Relaxed structures from a DFT study of an O vacancy near the interface of amorphous ZrO2 on amorphous Al2O3

They can include metastable forms and reference structures, such as a clean host or a free molecule. Learned potentials proposed many of the starting structures, and made any amorphous part.

A periodic cell (Al52O157Zr40, charge +2), relaxed in HSE06:
249
Lattice="11 0 0 0 11 0 0 0 23.5601" pbc="T T T"
O 0.721 4.404 0.089
Zr 0.072 6.474 0.106
O 3.724 5.23 0.44
O 7.316 7.336 0.437
Zr 4.576 2.312 0.508
O 9.754 2.963 0.532
Zr 1.288 9.29 0.466
Zr 4.838 9.608 0.51
Zr 8.147 1.799 0.827
O 1.816 7.403 1.091
O 10.316 8.277 1.105
Zr 8.27 8.909 1.075
O 4.461 7.609 1.202
O 8.661 10.979 1.472
O 7.451 5.011 1.619
O 6.418 9.757 1.633
O 3.087 9.945 1.572
O 1.068 1.688 1.662
Zr 5.297 5.719 1.931
O 5.046 3.696 2.034
O 4.162 1.251 2.069
O 10.366 5.808 2.083
Zr 10.98 3.84 2.194
O 1.016 9.551 2.538
O 6.912 1.613 2.574
Zr 2.221 0.553 2.887
Zr 2.949 8.047 2.953
O 1.603 4.24 3.084
O 8.557 8.916 3.129
Zr 10.704 7.925 3.165
O 3.881 6.26 3.306
Zr 7.415 10.792 3.326
O 6.592 6.649 3.393
Zr 8.19 5.278 3.5
O 9.449 3.548 3.569
Zr 5.145 2.449 3.69
O 1.429 6.99 3.743
O 3.313 1.604 4.246
O 6.916 3.905 4.321
O 8.942 0.585 4.39
O 9.394 6.857 4.387
O 0.999 0.691 4.485
O 3.487 9.091 4.522
O 6.202 9.661 4.464
O 4.344 4.066 4.634
Zr 2.556 5.157 4.583
Zr 7.453 7.959 4.879
O 0 8.858 4.985
Zr 8.329 2.445 5.123
O 6.386 1.534 5.204
Zr 10.442 10.749 5.589
O 1.813 3.49 5.657
O 7.484 5.972 5.721
O 8.68 9.292 5.836
Zr 2.269 1.453 6.045
Zr 5.663 4.938 5.998
Zr 4.707 9.524 6.097
O 1.474 6.038 6.183
O 4.093 0.457 6.35
O 10.089 1.914 6.276
O 4.038 6.127 6.349
Zr 10.703 7.194 6.26
O 10.123 5.188 6.357
O 6.397 8.349 6.59
O 7.858 3.349 6.841
O 1.252 10.862 6.814
O 4.87 3.341 7.15
Zr 0.705 4.149 7.209
Zr 5.715 1.448 7.414
O 7.745 0.775 7.55
Zr 8.441 5.18 7.599
O 0.999 8.126 7.553
Zr 7.764 9.682 7.604
O 9.886 10.5 7.622
Zr 2.736 6.954 7.783
O 9.322 7.249 7.789
O 3.681 8.796 7.81
O 1.601 2.357 7.908
O 6.368 5.319 7.938
O 5.776 10.379 7.882
Zr 9.48 1.647 8.238
O 10.031 3.726 8.466
Zr 0.685 9.938 8.539
O 1.513 5.423 8.556
O 3.98 1.024 8.906
Zr 5.092 4.215 9.046
O 6.152 2.421 9.197
O 4.097 6.056 9.409
O 10.989 0.794 9.516
O 8.338 9.261 9.485
Zr 4.298 10.059 9.499
O 8.55 5.538 9.614
Zr 2.253 1.807 9.799
O 3.224 3.666 9.766
O 2.189 10.447 9.823
Zr 9.447 7.416 9.965
O 8.902 2.172 10.124
O 5.753 8.522 10.104
O 0.021 8.733 10.091
O 2.291 7.411 10.161
Zr 2.14 5.333 10.492
Zr 9.608 4.034 10.636
O 0.851 3.722 10.656
O 5.807 10.954 10.668
Zr 5.621 1.892 11.101
O 5.617 4.045 11.06
O 10.636 6.066 11.096
Zr 4.503 7.278 11.051
Zr 7.26 9.625 11.197
O 3.706 1.652 11.448
O 3.655 9.092 11.417
Zr 10.194 0.847 11.467
O 8.433 7.87 11.61
Zr 1.556 8.942 11.575
O 1.298 1.436 11.745
O 8.232 0.311 11.927
O 10.184 2.72 12.246
O 8.264 4.459 12.156
O 3.25 5.963 12.169
O 6.178 6.568 12.185
Al 6.545 4.835 12.272
O 10.983 10.124 12.298
Al 0.89 3.166 12.371
Al 2.749 1.22 12.903
O 6.491 2.104 12.91
Al 10.782 6.275 12.873
O 1.149 7.457 12.986
Al 7.55 7.351 13.13
O 0.694 4.782 13.202
O 6.937 9.102 13.16
O 2.13 10.477 13.408
Al 8.126 1.338 13.511
O 2.215 2.883 13.549
O 9.117 6.321 13.685
O 4.279 0.637 13.774
O 9.834 0.753 13.842
Al 2.785 6.599 13.799
O 6.628 4.627 14.035
Al 8.417 4.553 14.132
O 3.581 8.199 14.144
Al 0.334 10.684 14.067
Al 5.639 1.534 14.376
Al 3.607 10.027 14.419
O 8.651 2.82 14.451
O 7.035 0.466 14.708
O 4.404 5.868 14.653
Al 1.522 4.082 14.826
Al 6.868 9.694 14.834
O 6.795 7.33 14.907
O 0.849 1.189 15.103
Al 10.216 2.111 15.099
O 1.968 5.823 15.221
Al 4.93 7.535 15.186
Al 5.419 4.613 15.299
O 10.815 9.637 15.388
O 10.829 3.821 15.473
O 5.203 9.507 15.456
O 5.242 2.8 15.565
O 8.231 9.185 15.835
O 3.13 10.848 15.931
O 8.434 5.202 15.967
O 2.402 3.203 16.149
Al 8.216 7.312 16.089
Al 2.21 1.351 16.197
O 9.989 7.064 16.369
O 9.61 1.206 16.507
Al 10.242 5.176 16.587
Al 9.325 10.408 16.561
Al 0.059 8.439 16.652
O 4.356 7.349 16.85
O 5.873 4.88 17.049
Al 2.263 6.224 16.961
Al 4.398 10.307 17.147
Al 5.524 2.403 17.331
O 1.627 7.889 17.288
Al 7.66 4.651 17.506
O 0.734 5.449 17.501
O 5.325 0.734 17.566
O 7.259 2.844 17.554
O 7.383 7.184 17.685
Al 8.51 1.642 17.781
O 10.368 9.665 17.808
O 2.518 1.552 17.902
Al 2.542 3.394 17.929
O 8.05 10.958 17.889
Al 5.642 7.634 17.989
O 9.59 4.369 18.107
O 3.202 5.183 18.076
O 5.555 9.348 18.203
O 2.991 10.036 18.327
O 4.412 3.177 18.578
Al 4.927 4.995 18.608
Al 2.151 8.619 18.809
Al 6.865 10.255 18.948
O 1.179 3.503 19.121
Al 0.156 4.991 19.172
O 7.617 5.114 19.251
Al 2.733 0.467 19.354
O 9.107 2.067 19.358
O 5.374 6.58 19.352
Al 10.736 10.336 19.395
Al 7.98 6.979 19.474
O 0.912 0.583 19.675
O 9.694 6.963 19.678
Al 8.802 3.848 19.784
O 7.554 8.859 19.809
O 0.743 8.966 19.838
O 3.1 7.842 20.045
O 1.113 6.23 20.071
Al 1.053 2.232 20.319
O 6.729 0.395 20.41
O 2.804 1.911 20.446
O 5.377 4.419 20.441
Al 4.002 3.188 20.486
Al 0.026 7.54 20.576
O 3.905 10.547 20.649
O 9.56 10.795 20.603
O 10.235 4.325 20.707
Al 8.326 1.26 20.78
Al 2.689 6.231 20.871
O 7.907 3.051 21.161
O 2.956 4.445 21.229
Al 5.752 6.042 21.154
O 7.289 6.928 21.227
Al 3.985 8.802 21.259
Al 5.214 0.447 21.43
Al 7.294 8.659 21.539
O 5.072 2.261 21.563
Al 6.389 3.46 21.865
O 4.3 6.857 21.852
O 0.331 2.394 21.961
O 5.643 9.204 22.046
O 0.091 8.008 22.314
Al 9.729 10.643 22.339
O 8.633 1.007 22.549
Al 10.27 3.84 22.476
O 1.922 6.22 22.532
O 6.372 5.058 22.635
O 8.539 9.344 22.621
O 3.053 8.843 22.835
Al 2.451 4.439 22.986
O 9.405 5.424 22.986
O 0.358 10.95 23.138
O 4.904 0.409 23.198
O 2.675 2.625 23.336
Al 1.051 1.71 23.439
O 6.554 2.615 23.509
Al 7.743 5.71 23.536
Al 3.312 6.953 23.473

A periodic cell (Al52O157Zr40, charge +2), relaxed in HSE06:
249
Lattice="11 0 0 0 11 0 0 0 23.5601" pbc="T T T"
O 2.601 2.739 0.01
Al 0.988 1.654 0.07
O 6.564 2.585 0.052
Zr 0.274 6.754 0.12
Al 7.802 5.359 0.161
O 8.244 7.026 0.39
O 3.641 5.306 0.485
Zr 5.052 9.504 0.464
Zr 4.552 2.164 0.595
Zr 1.562 9.716 0.678
Zr 8.395 2.024 0.835
Zr 8.522 8.841 0.947
O 10.643 8.623 1.034
O 10.62 2.353 1.069
O 4.73 7.501 1.067
O 1.995 7.59 1.098
O 8.738 0.105 1.322
O 1.894 0.652 1.316
O 6.687 9.587 1.515
O 7.244 4.989 1.796
O 3.512 9.743 1.756
Zr 5.203 5.636 1.95
O 4.925 3.615 2.023
O 10.46 6.074 1.966
Zr 10.922 4.094 2.166
O 4.601 1.078 2.259
O 7.299 1.816 2.71
O 1.316 9.505 2.741
O 1.568 4.275 3.048
Zr 3.022 8.062 2.967
O 8.778 8.994 3.049
Zr 7.602 10.847 3.116
Zr 2.761 0.219 3.181
Zr 10.794 8.029 3.157
O 3.903 6.301 3.346
O 6.563 6.754 3.422
O 9.423 3.719 3.544
Zr 8.091 5.361 3.673
Zr 5.268 2.519 3.766
O 1.495 7.017 3.766
O 3.488 1.71 4.339
O 9.428 6.886 4.33
O 6.395 9.795 4.342
O 3.517 9.484 4.409
O 8.972 0.502 4.495
O 1.212 0.728 4.508
O 6.88 3.943 4.454
O 4.346 4.171 4.619
Zr 2.505 5.225 4.595
Zr 7.438 8.086 4.789
O 0.029 8.944 4.963
Zr 8.358 2.433 5.099
O 6.418 1.605 5.312
Zr 10.662 10.866 5.545
O 1.809 3.568 5.644
O 7.45 6.04 5.725
Zr 5.578 5.074 6.008
Zr 2.344 1.591 6.112
O 8.816 8.867 6.051
O 10.169 1.998 6.227
O 1.367 6.095 6.177
Zr 4.673 9.611 6.18
O 10.024 5.24 6.338
O 3.938 6.24 6.327
Zr 10.474 7.301 6.263
O 4.119 0.545 6.425
O 6.323 8.462 6.49
O 7.961 3.267 6.902
O 1.329 10.974 6.884
O 4.843 3.403 7.142
Zr 0.639 4.232 7.163
Zr 5.754 1.516 7.42
O 0.891 8.203 7.52
O 9.899 10.583 7.532
O 7.752 0.777 7.58
Zr 7.785 9.711 7.597
Zr 8.406 5.161 7.654
Zr 2.586 7.022 7.774
O 3.609 8.874 7.777
O 1.599 2.468 7.918
O 6.339 5.348 7.926
O 9.304 7.147 7.928
O 5.764 10.417 7.898
Zr 9.46 1.728 8.187
O 10.027 3.8 8.486
O 1.474 5.447 8.548
Zr 0.637 9.996 8.552
O 3.959 1.081 8.97
Zr 5.049 4.254 9.053
O 6.143 2.479 9.207
O 4.07 6.09 9.41
O 10.972 0.848 9.499
O 8.302 9.288 9.455
Zr 4.257 10.108 9.523
O 8.457 5.508 9.681
Zr 2.2 1.849 9.816
O 3.199 3.702 9.778
O 2.15 10.482 9.84
Zr 9.421 7.403 9.998
O 8.897 2.194 10.103
O 2.228 7.444 10.104
O 5.714 8.56 10.093
O 10.969 8.771 10.09
Zr 2.109 5.357 10.48
O 0.836 3.736 10.671
Zr 9.567 4.043 10.657
O 5.756 10.984 10.698
Zr 4.479 7.299 11.04
Zr 5.539 1.927 11.095
O 5.557 4.073 11.073
O 10.599 6.076 11.109
Zr 7.221 9.657 11.191
O 3.611 9.104 11.405
Zr 10.162 0.872 11.46
O 3.635 1.695 11.48
O 8.379 7.905 11.608
Zr 1.51 8.962 11.572
O 1.244 1.451 11.768
O 8.202 0.329 11.913
O 3.197 6.009 12.148
O 8.213 4.455 12.184
O 6.138 6.582 12.176
O 10.148 2.741 12.262
Al 6.495 4.848 12.281
O 10.941 10.138 12.29
Al 0.856 3.192 12.389
Al 2.689 1.229 12.93
O 6.431 2.089 12.898
Al 10.738 6.292 12.891
O 1.099 7.478 12.986
Al 7.501 7.375 13.118
O 6.88 9.128 13.145
O 0.665 4.81 13.21
O 2.082 10.468 13.412
Al 8.074 1.329 13.509
O 2.176 2.903 13.569
O 9.06 6.345 13.675
O 4.22 0.63 13.782
O 9.79 0.75 13.836
Al 2.729 6.606 13.793
O 6.56 4.606 14.038
Al 8.355 4.54 14.122
O 3.536 8.2 14.135
Al 0.289 10.679 14.068
Al 5.588 1.522 14.369
Al 3.558 10.025 14.43
O 8.592 2.806 14.453
O 4.354 5.854 14.625
O 6.982 0.458 14.704
Al 1.483 4.092 14.847
Al 6.817 9.685 14.836
O 6.741 7.347 14.876
O 0.821 1.187 15.086
Al 10.176 2.108 15.08
O 1.933 5.833 15.23
Al 4.875 7.519 15.169
Al 5.339 4.58 15.294
O 10.777 3.817 15.439
O 10.781 9.635 15.401
O 5.153 9.497 15.47
O 5.178 2.757 15.585
O 8.199 9.184 15.821
O 8.381 5.199 15.931
O 3.089 10.847 15.949
Al 8.175 7.305 16.046
Al 2.16 1.35 16.214
O 2.345 3.201 16.178
O 9.95 7.05 16.33
O 9.606 1.204 16.499
Al 10.188 5.164 16.56
Al 9.291 10.408 16.568
Al 0.007 8.426 16.665
O 4.264 7.323 16.825
O 5.806 4.862 17.026
Al 2.238 6.216 16.98
Al 4.331 10.276 17.172
O 1.552 7.859 17.339
Al 5.473 2.36 17.36
Al 7.593 4.613 17.443
O 7.211 2.814 17.531
O 0.7 5.385 17.461
O 7.296 7.176 17.609
O 5.282 0.687 17.657
Al 8.511 1.663 17.766
O 10.335 9.667 17.827
O 2.482 1.545 17.922
O 8.003 10.989 17.851
Al 2.481 3.391 17.965
Al 5.564 7.604 17.955
O 9.518 4.305 18.051
O 3.162 5.162 18.111
O 5.491 9.31 18.212
O 2.912 10.005 18.344
O 4.398 3.164 18.617
Al 4.909 4.968 18.631
Al 2.049 8.607 18.863
Al 6.798 10.286 18.891
Al 0.066 4.965 19.113
O 1.096 3.464 19.157
O 7.517 5.098 19.169
O 9.113 2.079 19.344
O 5.33 6.573 19.332
O 9.679 6.778 19.328
Al 7.943 6.953 19.346
Al 2.735 0.45 19.367
Al 10.686 10.31 19.44
O 0.92 0.513 19.73
Al 8.684 3.842 19.743
O 7.624 8.887 19.678
O 0.608 8.876 19.908
O 1.095 6.161 20.015
O 3.047 7.869 20.074
Al 1.058 2.174 20.349
O 6.697 0.382 20.419
Al 10.861 7.355 20.419
O 2.808 1.907 20.452
O 5.305 4.447 20.505
Al 3.962 3.218 20.556
O 3.924 10.555 20.629
O 9.498 10.842 20.6
Al 8.274 1.301 20.743
O 10.084 4.398 20.707
Al 2.658 6.246 20.855
O 7.671 3.013 20.984
O 7.317 6.955 21.109
Al 5.78 6.064 21.151
Al 4.011 8.812 21.25
O 2.881 4.461 21.298
Al 5.191 0.48 21.437
Al 7.361 8.699 21.395
O 4.986 2.288 21.697
O 4.329 6.883 21.825
O 0.406 2.408 21.998
Al 6.343 3.455 21.969
O 5.714 9.15 21.976
O 10.458 7.408 22.096
Al 10.387 3.829 22.349
Al 9.703 10.775 22.344
O 8.77 1.263 22.514
O 1.964 6.428 22.507
O 8.483 9.472 22.563
O 6.399 5.099 22.677
O 3.166 8.949 22.87
Al 2.412 4.474 23.044
O 0.328 10.916 23.048
O 4.916 0.334 23.204
Al 3.394 7.035 23.447
O 9.009 4.087 23.451
O 0.595 4.625 23.506

A periodic cell (Al52O157Zr40, charge +1, net moment 1 μB), relaxed in HSE06:
249
Lattice="11 0 0 0 11 0 0 0 23.5601" pbc="T T T"
Al 3.309 7.106 0.049
O 0.695 4.504 0.116
Zr 0.02 6.586 0.111
Zr 4.59 2.214 0.406
O 7.251 7.326 0.435
O 9.641 3.057 0.532
O 3.706 5.348 0.527
Zr 1.208 9.454 0.633
Zr 8.12 1.786 0.81
Zr 4.609 9.906 0.968
O 10.211 8.326 1.083
Zr 8.143 8.95 1.055
O 1.712 7.505 1.255
O 4.435 7.677 1.384
O 8.628 10.973 1.445
O 7.36 5.004 1.596
O 0.903 1.902 1.65
O 6.376 9.784 1.75
O 4.148 0.952 1.879
Zr 5.282 5.693 1.909
O 4.935 3.582 2.001
O 10.199 5.851 2.114
Zr 10.961 3.868 2.162
O 3.024 9.75 2.212
O 6.843 1.54 2.514
O 0.644 9.867 2.523
Zr 2.028 0.596 2.801
O 1.556 4.285 3.132
Zr 10.598 8.024 3.134
O 8.521 8.923 3.123
Zr 2.954 7.867 3.165
Zr 8.222 5.329 3.415
O 3.889 6.085 3.369
O 6.607 6.682 3.382
Zr 7.435 10.79 3.463
Zr 5.17 2.345 3.619
O 9.447 3.597 3.553
O 1.263 7.061 3.886
O 3.334 1.501 4.129
O 9.075 0.74 4.194
O 6.913 3.899 4.214
O 9.36 6.92 4.411
O 6.074 9.579 4.438
O 0.98 0.769 4.506
O 4.392 3.883 4.703
Zr 2.636 4.968 4.65
Zr 7.439 7.949 4.858
O 3.46 8.616 4.919
Zr 8.355 2.495 5.038
O 10.874 8.916 5.027
O 6.519 1.41 5.077
Zr 10.396 10.821 5.533
O 8.459 9.673 5.641
O 1.83 3.377 5.687
O 7.49 5.966 5.697
Zr 2.339 1.384 6.008
Zr 5.794 4.762 6
Zr 10.87 7.134 6.141
Zr 4.769 9.459 6.134
O 1.581 5.914 6.189
O 4.162 0.422 6.321
O 10.007 1.919 6.291
O 10.192 5.151 6.321
O 4.126 5.94 6.423
O 6.493 8.326 6.628
O 7.719 3.463 6.701
O 1.28 10.848 6.782
O 4.888 3.255 7.204
Zr 0.733 4.104 7.244
Zr 5.734 1.404 7.507
Zr 8.481 5.226 7.531
O 1.105 8.073 7.486
O 9.384 7.296 7.65
Zr 7.803 9.707 7.569
O 9.91 10.451 7.578
O 7.764 0.807 7.666
Zr 2.851 6.881 7.741
O 1.58 2.297 7.928
O 3.762 8.722 7.909
O 5.819 10.342 7.927
O 6.411 5.288 7.967
Zr 9.548 1.596 8.274
O 10.011 3.705 8.43
Zr 0.729 9.874 8.471
O 1.541 5.415 8.564
O 4.012 0.996 8.906
Zr 5.113 4.21 9.052
O 6.175 2.413 9.251
O 4.105 6.038 9.438
O 10.99 0.71 9.528
O 8.609 5.572 9.548
O 8.365 9.248 9.471
Zr 4.318 10.025 9.531
Zr 2.268 1.773 9.8
O 3.231 3.632 9.774
O 2.203 10.42 9.79
Zr 9.462 7.433 9.92
O 0.057 8.701 10.048
O 8.953 2.166 10.132
O 2.303 7.385 10.247
O 5.769 8.505 10.157
Zr 2.149 5.319 10.505
O 0.841 3.715 10.642
Zr 9.613 4.05 10.623
O 5.824 10.948 10.686
Zr 5.615 1.881 11.138
O 5.598 4.037 11.081
O 10.636 6.06 11.089
Zr 4.488 7.271 11.085
Zr 7.286 9.615 11.184
O 3.659 9.101 11.432
Zr 10.193 0.853 11.478
O 3.703 1.601 11.461
O 8.456 7.854 11.589
Zr 1.558 8.935 11.568
O 1.296 1.436 11.744
O 8.227 0.326 11.925
O 8.251 4.457 12.123
O 3.265 5.928 12.199
O 6.183 6.567 12.19
O 10.187 2.736 12.256
Al 6.536 4.835 12.274
O 10.971 10.11 12.289
Al 0.891 3.171 12.367
Al 2.738 1.216 12.924
O 6.471 2.096 12.942
Al 10.787 6.274 12.861
O 1.147 7.457 12.994
Al 7.564 7.348 13.116
O 0.711 4.789 13.193
O 6.973 9.101 13.15
O 2.12 10.47 13.403
Al 8.112 1.332 13.515
O 2.214 2.887 13.547
O 9.119 6.308 13.67
O 4.249 0.647 13.83
O 9.831 0.752 13.833
Al 2.777 6.59 13.813
O 6.63 4.639 14.032
Al 8.415 4.556 14.128
O 3.565 8.194 14.143
Al 0.329 10.675 14.061
Al 5.628 1.525 14.424
O 8.645 2.821 14.439
Al 3.584 10.019 14.438
O 7.036 0.455 14.711
O 4.399 5.884 14.669
Al 1.521 4.074 14.836
Al 6.863 9.682 14.83
O 6.79 7.341 14.899
O 0.848 1.188 15.088
Al 10.217 2.118 15.082
O 1.956 5.818 15.239
Al 4.921 7.552 15.195
Al 5.419 4.631 15.3
O 5.193 9.503 15.437
O 10.811 9.636 15.388
O 10.817 3.833 15.46
O 5.229 2.837 15.551
O 8.227 9.184 15.835
O 8.413 5.212 15.956
O 3.059 10.784 15.958
Al 8.2 7.317 16.091
Al 2.187 1.324 16.225
O 2.374 3.181 16.167
O 9.973 7.077 16.366
O 9.614 1.22 16.489
Al 9.322 10.42 16.542
Al 10.215 5.177 16.588
Al 0.051 8.448 16.673
O 4.352 7.391 16.861
Al 2.217 6.224 16.984
O 5.848 4.882 17.059
Al 4.364 10.305 17.171
Al 5.49 2.433 17.323
O 1.619 7.901 17.333
O 5.268 0.764 17.409
O 7.235 2.841 17.542
Al 7.639 4.643 17.498
O 0.684 5.477 17.517
O 7.355 7.172 17.681
Al 8.505 1.658 17.758
O 10.355 9.692 17.804
O 8.04 10.974 17.836
O 2.469 1.542 17.933
Al 2.506 3.385 17.957
Al 5.624 7.648 18.014
O 9.536 4.346 18.077
O 3.174 5.176 18.057
O 5.573 9.374 18.222
O 2.989 10.055 18.388
O 4.386 3.175 18.594
Al 4.887 4.993 18.622
Al 2.142 8.64 18.867
Al 6.944 10.211 18.935
O 1.119 3.542 19.12
Al 0.095 5.054 19.198
O 7.579 5.105 19.24
O 9.118 2.062 19.335
Al 2.687 0.496 19.428
O 5.297 6.591 19.366
Al 8.005 6.936 19.445
Al 10.703 10.357 19.404
O 9.745 6.79 19.56
O 0.864 0.608 19.724
O 7.708 8.829 19.739
Al 8.773 3.836 19.768
O 0.676 8.957 19.823
O 1.132 6.225 20.121
O 3.045 7.927 20.18
O 6.732 0.408 20.31
Al 0.972 2.286 20.34
O 2.722 1.995 20.46
O 5.321 4.439 20.462
Al 10.981 7.507 20.531
Al 3.953 3.213 20.559
O 9.502 10.801 20.588
Al 8.293 1.275 20.744
O 10.194 4.299 20.72
O 3.773 10.63 20.736
Al 2.674 6.311 20.988
O 7.823 3.036 21.082
Al 5.706 6.085 21.175
O 7.27 6.941 21.174
O 2.956 4.522 21.337
Al 5.281 0.287 21.421
Al 3.967 8.89 21.385
Al 7.287 8.68 21.454
O 5.033 2.224 21.595
O 5.679 9.348 21.742
Al 6.349 3.466 21.847
O 0.332 2.437 22.02
O 4.308 6.963 21.953
O 10.897 7.944 22.228
Al 9.647 10.646 22.33
O 8.57 1.031 22.516
Al 10.263 3.884 22.52
O 6.348 5.075 22.611
O 1.933 6.367 22.641
O 8.455 9.361 22.606
O 9.378 5.466 22.98
Al 2.443 4.519 23.084
O 3.132 9.005 23.072
O 0.242 10.966 23.1
O 5.058 0.339 23.195
Al 1.081 1.648 23.441
O 2.682 2.684 23.385
O 6.544 2.662 23.497
Al 7.716 5.72 23.523

A periodic cell (Al52O157Zr40, charge +1, net moment 1 μB), relaxed in HSE06:
249
Lattice="11 0 0 0 11 0 0 0 23.5601" pbc="T T T"
Al 0.276 1.656 0.025
O 0.708 4.545 0.096
Zr 0.017 6.618 0.119
Al 3.319 7.199 0.062
Zr 4.622 2.249 0.41
O 9.84 2.797 0.453
O 7.141 7.243 0.541
O 3.726 5.495 0.569
Zr 1.157 9.485 0.674
Zr 8.079 1.742 0.818
Zr 4.575 9.969 1.014
O 10.141 8.317 1.09
Zr 8.059 8.899 1.097
O 1.654 7.542 1.31
O 4.406 7.776 1.432
O 8.583 10.94 1.42
O 0.937 1.921 1.647
O 7.411 4.944 1.616
O 6.345 9.793 1.796
O 4.118 0.962 1.891
Zr 5.307 5.756 1.906
O 4.97 3.639 2.026
O 10.228 5.856 2.128
Zr 0.049 3.928 2.196
O 2.974 9.776 2.258
O 6.816 1.529 2.478
O 0.577 9.895 2.551
Zr 2.043 0.623 2.803
Zr 10.594 8.046 3.134
O 8.5 8.927 3.141
O 1.602 4.318 3.175
Zr 2.944 7.888 3.192
Zr 8.251 5.322 3.418
O 3.909 6.118 3.386
O 6.641 6.682 3.388
O 9.495 3.595 3.532
Zr 7.422 10.796 3.508
Zr 5.184 2.367 3.604
O 1.244 7.096 3.939
O 3.352 1.532 4.141
O 9.101 0.756 4.157
O 6.956 3.894 4.226
O 9.368 6.928 4.416
O 1.002 0.796 4.518
O 6.061 9.561 4.456
O 4.44 3.891 4.729
Zr 2.719 4.993 4.715
Zr 7.452 7.948 4.872
O 6.568 1.384 5.021
Zr 8.386 2.498 5.029
O 3.455 8.611 4.957
O 10.853 8.932 5.047
Zr 10.41 10.841 5.521
O 8.434 9.729 5.625
O 1.873 3.394 5.708
O 7.507 5.973 5.717
Zr 2.362 1.393 6.016
Zr 5.841 4.747 6.023
Zr 10.904 7.138 6.123
O 1.611 5.921 6.212
Zr 4.78 9.459 6.151
O 4.184 0.427 6.328
O 10.012 1.922 6.289
O 10.218 5.152 6.315
O 4.138 5.92 6.433
O 6.515 8.33 6.646
O 7.732 3.471 6.697
O 1.296 10.854 6.784
O 4.905 3.248 7.224
Zr 0.751 4.111 7.253
Zr 8.51 5.234 7.535
O 1.12 8.079 7.487
Zr 5.731 1.4 7.556
O 9.404 7.296 7.646
Zr 7.814 9.722 7.57
O 9.917 10.462 7.57
O 7.766 0.82 7.687
Zr 2.861 6.888 7.764
O 1.579 2.297 7.936
O 3.775 8.722 7.929
O 5.827 10.338 7.947
O 6.433 5.281 7.987
Zr 9.558 1.602 8.277
O 10.02 3.711 8.43
Zr 0.734 9.881 8.466
O 1.544 5.421 8.578
O 4.021 0.999 8.918
Zr 5.121 4.214 9.068
O 6.183 2.417 9.281
O 4.116 6.04 9.447
O 10.992 0.712 9.534
O 8.375 9.254 9.471
Zr 4.321 10.025 9.549
O 8.623 5.578 9.552
Zr 2.261 1.779 9.811
O 3.233 3.634 9.778
O 2.205 10.427 9.793
Zr 9.473 7.439 9.915
O 0.066 8.703 10.045
O 8.964 2.172 10.135
O 2.312 7.387 10.245
O 5.774 8.508 10.17
Zr 2.149 5.318 10.516
O 0.848 3.706 10.645
Zr 9.618 4.056 10.629
O 5.824 10.951 10.702
O 5.587 4.037 11.099
O 10.648 6.059 11.088
Zr 4.491 7.273 11.094
Zr 5.607 1.882 11.16
Zr 7.293 9.618 11.185
O 3.659 9.104 11.438
Zr 10.191 0.859 11.485
O 3.693 1.602 11.468
O 8.464 7.856 11.586
Zr 1.557 8.94 11.568
O 1.292 1.436 11.755
O 8.226 0.333 11.927
O 8.25 4.457 12.123
O 3.267 5.929 12.2
O 6.188 6.569 12.191
O 10.19 2.745 12.265
Al 6.536 4.837 12.282
O 10.968 10.11 12.289
Al 0.894 3.173 12.374
Al 2.733 1.214 12.934
Al 10.79 6.276 12.86
O 6.469 2.095 12.957
O 1.148 7.461 12.991
Al 7.571 7.35 13.113
O 6.983 9.102 13.149
O 0.725 4.796 13.189
O 2.118 10.467 13.405
Al 8.109 1.328 13.522
O 2.217 2.888 13.554
O 9.123 6.306 13.666
O 4.25 0.642 13.829
O 9.831 0.752 13.832
Al 2.773 6.588 13.811
O 6.631 4.637 14.037
Al 8.416 4.554 14.129
O 3.563 8.191 14.136
Al 0.327 10.673 14.063
Al 5.626 1.516 14.435
O 8.643 2.819 14.443
Al 3.583 10.015 14.437
O 7.035 0.447 14.716
O 4.399 5.879 14.66
Al 1.527 4.078 14.843
Al 6.861 9.672 14.831
O 6.788 7.344 14.893
O 0.849 1.189 15.086
Al 10.218 2.12 15.08
O 1.96 5.823 15.24
Al 4.915 7.547 15.189
Al 5.413 4.625 15.299
O 10.817 3.837 15.45
O 5.187 9.495 15.432
O 10.807 9.635 15.39
O 5.223 2.832 15.553
O 8.226 9.179 15.837
O 8.413 5.213 15.95
O 3.055 10.786 15.955
Al 8.193 7.315 16.091
Al 2.181 1.327 16.231
O 2.372 3.181 16.175
O 9.967 7.078 16.366
O 9.616 1.219 16.487
Al 9.32 10.419 16.541
Al 10.217 5.181 16.582
Al 0.044 8.449 16.678
O 4.321 7.377 16.85
Al 2.236 6.236 16.983
O 5.844 4.882 17.052
Al 4.347 10.308 17.172
Al 5.485 2.429 17.326
O 1.61 7.905 17.34
O 5.27 0.757 17.408
O 7.233 2.836 17.532
Al 7.632 4.635 17.482
O 0.693 5.478 17.505
O 7.326 7.165 17.666
Al 8.503 1.655 17.751
O 10.358 9.702 17.808
O 8.034 10.972 17.826
O 2.465 1.542 17.939
Al 2.517 3.384 17.969
Al 5.595 7.639 18.006
O 9.542 4.336 18.064
O 3.172 5.175 18.06
O 5.55 9.366 18.206
O 2.973 10.064 18.39
O 4.392 3.177 18.588
Al 4.885 4.983 18.625
Al 2.118 8.655 18.871
Al 6.918 10.216 18.912
O 1.121 3.538 19.13
Al 0.111 5.053 19.177
O 7.573 5.093 19.22
O 9.117 2.055 19.33
Al 2.692 0.506 19.436
O 5.279 6.588 19.364
Al 7.976 6.926 19.424
Al 10.695 10.366 19.414
O 9.715 6.804 19.506
O 0.866 0.606 19.747
Al 8.782 3.839 19.747
O 7.67 8.819 19.713
O 0.655 8.961 19.839
O 1.114 6.248 20.112
O 3.032 7.958 20.182
O 6.719 0.415 20.281
Al 0.999 2.279 20.355
O 2.74 2.018 20.458
O 5.331 4.44 20.468
Al 10.931 7.503 20.501
Al 3.949 3.239 20.617
O 9.467 10.771 20.59
Al 8.273 1.274 20.731
O 10.193 4.354 20.694
O 3.758 10.657 20.738
Al 2.651 6.361 20.988
O 7.861 3.049 21.089
Al 5.673 6.091 21.188
O 7.249 6.924 21.166
O 2.962 4.602 21.322
Al 5.277 0.305 21.42
Al 7.221 8.66 21.41
Al 3.942 8.927 21.39
O 5.075 2.221 21.577
O 5.652 9.368 21.701
Al 6.369 3.474 21.83
O 0.308 2.446 21.997
O 4.307 7.021 21.963
O 10.772 7.896 22.196
Al 9.493 10.54 22.322
O 8.474 0.969 22.507
Al 10.306 3.942 22.455
O 6.32 5.075 22.621
O 8.337 9.271 22.629
O 1.935 6.453 22.657
O 9.353 5.391 23.04
Al 2.51 4.611 23.105
O 3.104 9.059 23.092
O 5.072 0.34 23.2
O 10.998 10.928 23.191
O 2.939 2.936 23.408
O 6.597 2.701 23.488
Al 7.69 5.679 23.55
